Relaxed structures: P6/mmm NbAu2(11-20) on Fm-3m Co2MnGe(110)

2 cells of NbAu2(11-20) on 2 of Co2MnGe(110), with [0001] along [001]; the film is strained by +3.7% and −0.5% in the plane and −0.7% along its normal. The learned potential PET-MAD placed the film on the substrate, for up to three pairs of terminations. DFT then relaxed up to 6 Å on each side of the interface, with the rest of the substrate held and the rest of the film rigid, and the same atoms of each slab alone.

The interface (20 Au, 24 Co, 12 Ge, 12 Mn and 10 Nb atoms), relaxed in r2SCAN+rVV10:
78
Lattice="0 5.6692 0 -8.0175 0 0 0 0 34.56" pbc="T T F"
Ge -6.013 0 6.503
Ge -2.004 0 6.503
Co -4.009 1.417 6.503
Co 0 1.417 6.503
Mn -6.013 2.835 6.503
Mn -2.004 2.835 6.503
Co -4.009 4.252 6.503
Co 0 4.252 6.503
Mn -4.009 0 8.507
Mn 0 0 8.507
Co -6.013 1.417 8.507
Co -2.004 1.417 8.507
Ge -4.009 2.835 8.507
Ge 0 2.835 8.507
Co -6.013 4.252 8.507
Co -2.004 4.252 8.507
Ge -6.013 0 10.511
Ge -2.004 0 10.511
Co -4.009 1.417 10.511
Co 0 1.417 10.511
Mn -6.013 2.835 10.511
Mn -2.004 2.835 10.511
Co -4.009 4.252 10.511
Co 0 4.252 10.511
Mn -4.009 0 12.506
Mn 0 0 12.509
Co -6.014 1.415 12.524
Co -2.003 1.415 12.524
Ge -4.009 2.835 12.508
Ge 0 2.835 12.508
Co -6.014 4.255 12.524
Co -2.003 4.255 12.524
Ge -6.016 0 14.543
Ge -2.002 0 14.543
Co -4.009 1.411 14.509
Co 0 1.405 14.511
Mn -6.021 2.835 14.532
Mn -1.997 2.835 14.532
Co -4.009 4.259 14.509
Co 0 4.264 14.511
Ge -4.009 2.835 16.417
Mn -4.009 0 16.508
Mn 0 0 16.537
Ge 0 2.835 16.46
Co -6.063 1.43 16.582
Co -1.955 1.43 16.582
Co -6.063 4.24 16.582
Co -1.955 4.24 16.582
Au -5.418 0 18.744
Au -2.6 0 18.744
Au -5.387 2.835 18.751
Au -2.631 2.834 18.751
Nb -0.001 1.411 18.856
Nb -0.001 4.259 18.856
Au -6.68 0.001 21.101
Au -1.339 0 21.102
Nb -4.01 1.395 21.066
Au -6.674 2.835 21.094
Au -1.346 2.835 21.095
Nb -4.01 4.279 21.066
Au -5.345 0.004 23.384
Au -2.675 0.005 23.385
Nb -0.001 1.418 23.385
Au -5.345 2.838 23.384
Au -2.675 2.839 23.385
Nb -0.001 4.253 23.385
Au -6.669 2.833 25.666
Au -1.349 2.827 25.667
Au -6.669 5.668 25.666
Au -1.349 5.662 25.667
Nb -4.01 1.414 25.774
Nb -4.01 4.249 25.774
Nb -8.014 1.413 27.766
Nb -8.014 4.248 27.766
Au -5.435 0.002 28.105
Au -5.435 2.837 28.105
Au -2.571 2.833 28.113
Au -2.571 5.668 28.113

The strained slab of P6/mmm NbAu2(11-20) alone (20 Au and 10 Nb atoms), relaxed in r2SCAN+rVV10:
30
Lattice="0 5.6692 0 -8.0175 0 0 0 0 23.04" pbc="T T F"
Au -5.414 0.006 6.811
Au -2.608 0.007 6.81
Au -5.414 2.841 6.811
Au -2.608 2.841 6.81
Nb -0.003 1.423 7.188
Nb -0.003 4.258 7.188
Au -6.665 0.006 9.24
Au -1.36 0.006 9.24
Nb -4.012 1.425 9.166
Au -6.665 2.841 9.24
Au -1.36 2.84 9.24
Nb -4.012 4.26 9.166
Au -5.347 0.01 11.519
Au -2.677 0.011 11.52
Nb -0.003 1.424 11.52
Au -5.347 2.844 11.519
Au -2.677 2.845 11.52
Nb -0.003 4.259 11.52
Au -6.671 0.004 13.801
Au -6.671 2.839 13.801
Au -1.352 2.833 13.802
Au -1.352 5.668 13.802
Nb -4.012 1.42 13.909
Nb -4.012 4.255 13.909
Nb -8.017 1.419 15.901
Nb -8.017 4.253 15.901
Au -5.437 0.008 16.24
Au -2.573 0.004 16.248
Au -5.437 2.843 16.24
Au -2.573 2.839 16.248
